Relaxed point defects in ZrAl4C4 (P-3m1)

Each is one defect in a periodic cell, named by the atoms that it adds and removes. Nearby atoms may have rearranged, and its site needn't be the most stable one. Unless it was free, the lattice is the bulk crystal's, which may come from another functional.

One interstitial Li atom (Al56C56LiZr14), relaxed in r2SCAN with the lattice free:
127
Lattice="6.6822 5.7869 0 -5.0116 -14.4674 0 -13.3644 -11.5739 -21.9917" pbc="T T T"
Zr -13.369 -21.219 -20.666
Zr -15.04 -18.331 -20.661
Zr -13.361 -15.428 -20.666
Zr -10.025 -15.424 -20.661
Zr -11.685 -12.541 -20.661
Zr -10.02 -9.65 -20.666
Zr -11.693 -18.326 -20.616
C -15.01 -22.169 -19.247
C -13.362 -19.287 -19.222
C -11.691 -16.4 -19.222
C -10.022 -13.503 -19.238
C -11.697 -10.61 -19.222
C -8.376 -10.596 -19.247
C -6.681 -7.744 -19.247
Al -13.466 -17.301 -18.383
Al -9.919 -17.302 -18.383
Al -6.682 -5.906 -18.383
Al -11.689 -14.472 -18.343
Al -8.35 -14.461 -18.343
Al -10.029 -11.575 -18.343
Al -8.352 -8.681 -18.347
Li -11.693 -18.326 -17.209
C -11.695 -20.206 -16.423
C -10.063 -17.387 -16.423
C -8.385 -14.502 -16.398
C -11.706 -14.422 -16.398
C -9.976 -11.585 -16.398
C -6.639 -11.597 -16.423
C -8.352 -8.681 -16.404
Al -8.371 -16.424 -16.079
Al -10.022 -13.503 -16.078
Al -8.319 -10.612 -16.079
Al -6.696 -7.686 -16.079
Al -13.44 -19.334 -16.02
Al -11.693 -16.309 -16.02
Al -4.935 -4.867 -16.02
Al -8.352 -8.681 -14.259
Al -11.694 -20.243 -14.234
Al -10.032 -17.368 -14.234
Al -8.379 -14.494 -14.229
Al -9.986 -11.584 -14.229
Al -6.671 -11.579 -14.234
Al -5.02 -8.644 -14.229
C -8.36 -16.417 -13.909
C -10.022 -13.503 -13.893
C -6.697 -13.511 -13.909
C -8.33 -10.607 -13.909
C -5.01 -10.592 -13.909
C -6.695 -7.699 -13.909
C -4.996 -4.832 -13.909
Al -8.352 -16.408 -11.991
Al -6.689 -13.507 -11.989
Al -8.342 -10.604 -11.991
Al -5.011 -10.601 -11.989
Al -6.691 -7.71 -11.991
Al -3.34 -7.716 -11.98
Al -5.003 -4.827 -11.989
C -11.694 -20.252 -11.011
C -10.024 -17.363 -11.011
C -8.351 -14.471 -11.007
C -6.679 -11.574 -11.011
C -5.014 -8.679 -11.007
C -3.338 -5.785 -11.007
C -1.67 -2.894 -11.006
Al -6.685 -15.433 -10.004
Al -8.351 -12.535 -10.004
Al -5.011 -12.539 -10.008
Al -6.68 -9.642 -10.004
Al -3.338 -9.648 -10.004
Al -5.014 -6.753 -10.004
Al -3.338 -3.861 -10.004
C -6.681 -15.432 -8.094
C -5.011 -12.539 -8.097
C -6.681 -9.645 -8.094
C -3.34 -9.645 -8.095
C -5.011 -6.752 -8.095
C -1.67 -6.751 -8.095
C -3.34 -3.858 -8.094
Al -6.681 -11.574 -7.743
Al -3.341 -11.574 -7.743
Al -5.011 -8.681 -7.742
Al -1.67 -8.68 -7.742
Al -3.341 -5.787 -7.742
Al -1.67 -2.894 -7.742
Al 0.001 0 -7.743
Al -6.681 -15.432 -5.917
Al -5.011 -12.539 -5.918
Al -3.34 -9.645 -5.917
Al -1.67 -6.751 -5.917
Al -3.34 -3.858 -5.917
Al 0.001 -3.858 -5.917
Al 1.671 -0.965 -5.917
C -3.341 -11.574 -5.606
C -5.011 -8.681 -5.607
C -1.67 -8.68 -5.607
C -3.34 -5.787 -5.607
C 0.001 -5.787 -5.606
C -1.67 -2.894 -5.607
C 0.001 0 -5.606
Al -3.341 -11.575 -3.671
Al -1.668 -8.68 -3.672
Al -3.342 -5.786 -3.672
Al 0.001 -5.787 -3.671
Al -1.67 -2.894 -3.673
Al 1.671 -2.896 -3.672
Al 0.001 0 -3.671
C -5.011 -12.539 -2.773
C -3.34 -9.645 -2.777
C 0 -9.645 -2.777
C -1.67 -6.752 -2.777
C 0.001 -3.858 -2.777
C 1.672 -0.965 -2.777
C 3.342 1.929 -2.777
Zr -1.672 -10.611 -1.381
Zr 0.004 -7.715 -1.373
Zr -1.667 -4.824 -1.381
Zr 1.671 -4.826 -1.373
Zr 0.001 -1.926 -1.381
Zr 3.342 -1.929 -1.384
Zr 1.668 0.966 -1.373
C -3.34 -11.573 -0.012
C -1.67 -8.68 -0.014
C 0 -5.788 -0.012
C 1.672 -2.894 -0.014
C 0.002 -0.001 -0.012
C 3.341 0 -0.014
C 5.012 2.893 -0.015
